Relaxed structures from a DFT study of gaseous MoO2Br2; name: dibromodioxomolybdenum

They can include metastable forms and fragments. An ion may have rearranged or come apart. Learned potentials proposed many of the starting structures.

The cation of MoO2Br2 (2 Br, 1 Mo and 2 O atoms, charge +1, doublet), relaxed in ωB97X-D3(BJ):
5
pbc="F F F"
Mo -0.138 0.342 -0.094
O 0.081 1.119 -1.521
O -1.058 1.303 0.862
Br 1.809 -0.729 0.922
Br -0.694 -2.036 -0.17

The anion of MoO2Br2 (2 Br, 1 Mo and 2 O atoms, charge -1, doublet), relaxed in ωB97X-D3(BJ):
5
pbc="F F F"
Mo -0.166 0.262 0.019
O -0.198 1.39 -1.248
O -1.076 0.639 1.401
Br 2.188 -0.276 0.646
Br -0.748 -2.015 -0.819
